Relaxed surfaces of YSnPd2 (Fm-3m)

Miller indices refer to the conventional cell with roughly a = 6.8 Å. A slab's termination, or an adsorbate's site, needn't be the most stable one. Unless it was free, the lattice is the bulk crystal's, which may come from another functional.

A (110) slab (14 Pd, 7 Sn and 7 Y atoms), relaxed in r2SCAN:
28
Lattice="4.7742 0 0 0 6.7518 0 0 0 29.6227" pbc="T T F"
Y 0 0 7.424
Sn 0 3.376 7.635
Pd 2.387 1.84 7.784
Pd 2.387 4.912 7.784
Pd 0 1.526 9.799
Pd 0 5.226 9.799
Sn 2.387 0 9.907
Y 2.387 3.376 10.112
Y 0 0 12.343
Sn 0 3.376 12.422
Pd 2.387 1.692 12.49
Pd 2.387 5.06 12.49
Sn 2.387 0 14.811
Pd 0 1.584 14.811
Y 2.387 3.376 14.811
Pd 0 5.168 14.811
Pd 2.387 1.692 17.133
Pd 2.387 5.06 17.133
Sn 0 3.376 17.2
Y 0 0 17.28
Y 2.387 3.376 19.51
Sn 2.387 0 19.716
Pd 0 1.526 19.824
Pd 0 5.226 19.824
Pd 2.387 1.84 21.838
Pd 2.387 4.912 21.838
Sn 0 3.376 21.988
Y 0 0 22.199

A (331) slab (28 Pd, 14 Sn and 14 Y atoms), relaxed in r2SCAN with the first 22 atoms held:
56
Lattice="9.5485 0 0 2.3871 10.4052 0 0 0 26.1427" pbc="T T F"
Pd 2.387 6.024 11.135
Pd 7.161 6.024 11.135
Sn 4.774 4.381 11.522
Sn 9.548 4.381 11.522
Pd 2.387 2.738 11.91
Pd 7.161 2.738 11.91
Y 4.774 1.095 12.297
Y 9.548 1.095 12.297
Pd 4.774 9.858 12.684
Pd 9.548 9.858 12.684
Sn 2.387 8.215 13.071
Sn 7.161 8.215 13.071
Pd 4.774 6.572 13.459
Pd 9.548 6.572 13.459
Y 2.387 4.929 13.846
Y 7.161 4.929 13.846
Pd 4.774 3.286 14.233
Pd 9.548 3.286 14.233
Sn 2.387 1.643 14.62
Sn 7.161 1.643 14.62
Pd 0 0 15.008
Pd 4.774 0 15.008
Y 2.384 10.273 7.788
Pd 4.666 8.593 8.27
Pd 9.663 8.606 8.256
Sn 7.15 7.151 8.438
Sn 2.399 7.075 8.513
Pd 4.808 5.61 9.043
Pd 9.52 5.667 9.026
Y 7.209 3.863 9.131
Y 2.344 3.842 9.167
Pd 7.167 9.73 9.281
Pd 9.548 2.061 9.548
Sn 2.444 0.592 9.828
Sn 7.111 0.607 9.815
Pd 4.776 2.274 9.766
Pd 2.394 9.318 10.409
Y 4.892 7.787 10.818
Y 9.429 7.799 10.813
Y 4.657 8.643 15.324
Y 9.667 8.63 15.33
Pd 7.154 7.112 15.734
Sn 4.717 5.432 16.315
Sn 9.599 5.417 16.328
Pd 2.385 3.75 16.377
Pd 7.162 3.963 16.595
Pd 2.382 6.699 16.861
Y 4.818 2.182 16.976
Y 9.501 2.161 17.011
Pd 2.354 0.414 17.1
Pd 7.189 0.357 17.117
Sn 7.15 9.354 17.63
Sn 2.399 9.278 17.705
Pd 4.883 7.837 17.873
Pd 9.434 7.823 17.886
Y 7.165 6.156 18.354

A (111) slab (16 Pd, 8 Sn and 8 Y atoms), relaxed in r2SCAN:
32
Lattice="4.7742 0 0 0 8.2692 0 0 0 30.8926" pbc="T T F"
Sn 0 2.693 7.83
Pd 2.387 1.531 8.793
Pd 0 5.266 8.866
Y 0 8.118 9.365
Y 2.387 4.139 9.538
Pd 0 2.479 10.636
Pd 2.387 6.88 10.568
Sn 2.387 1.32 11.527
Sn 0 5.481 11.57
Pd 0 8.229 12.335
Pd 2.387 4.164 12.467
Y 0 2.725 13.488
Y 2.387 6.896 13.468
Pd 2.387 1.365 14.535
Pd 0 5.491 14.535
Sn 0 8.261 15.439
Sn 2.387 4.143 15.454
Pd 0 2.77 16.357
Pd 2.387 6.913 16.358
Y 2.387 1.41 17.404
Y 0 5.508 17.424
Pd 0 8.24 18.425
Pd 2.387 4.174 18.557
Sn 2.387 6.923 19.322
Sn 0 2.815 19.365
Pd 2.387 1.656 20.256
Pd 0 5.524 20.324
Y 0 8.265 21.355
Y 2.387 4.285 21.528
Pd 2.387 7.138 22.027
Pd 0 2.603 22.099
Sn 2.387 1.442 23.062

A (100) slab (20 Pd, 10 Sn and 10 Y atoms), relaxed in r2SCAN:
40
Lattice="4.7742 0 0 0 9.5485 0 0 0 32.1794" pbc="T T F"
Pd 0 7.87 7.988
Pd 2.387 0.298 8.184
Y 0 5.175 8.774
Sn 2.387 2.817 9.08
Sn 2.387 7.426 9.231
Y 0 0.575 9.633
Pd 0 3.257 10.66
Pd 2.387 5.102 10.652
Pd 0 7.079 10.965
Pd 2.387 9.45 11.223
Y 2.387 2.578 12.46
Sn 0 4.884 12.786
Y 2.387 7.152 12.755
Sn 0 9.513 12.789
Pd 2.387 0.319 14.195
Pd 0 2.38 14.309
Pd 2.387 4.783 14.478
Pd 0 7.166 14.464
Sn 2.387 2.371 16.025
Y 0 0 16.09
Y 0 4.774 16.09
Sn 2.387 7.177 16.155
Pd 0 2.382 17.715
Pd 2.387 4.766 17.701
Pd 0 7.169 17.87
Pd 2.387 9.23 17.985
Sn 0 0.035 19.39
Y 2.387 2.397 19.425
Sn 0 4.664 19.393
Y 2.387 6.971 19.72
Pd 2.387 0.098 20.957
Pd 0 2.469 21.214
Pd 2.387 4.446 21.528
Pd 0 6.292 21.52
Y 0 8.973 22.547
Sn 2.387 2.123 22.948
Sn 2.387 6.732 23.099
Y 0 4.373 23.406
Pd 2.387 9.25 23.996
Pd 0 1.678 24.191
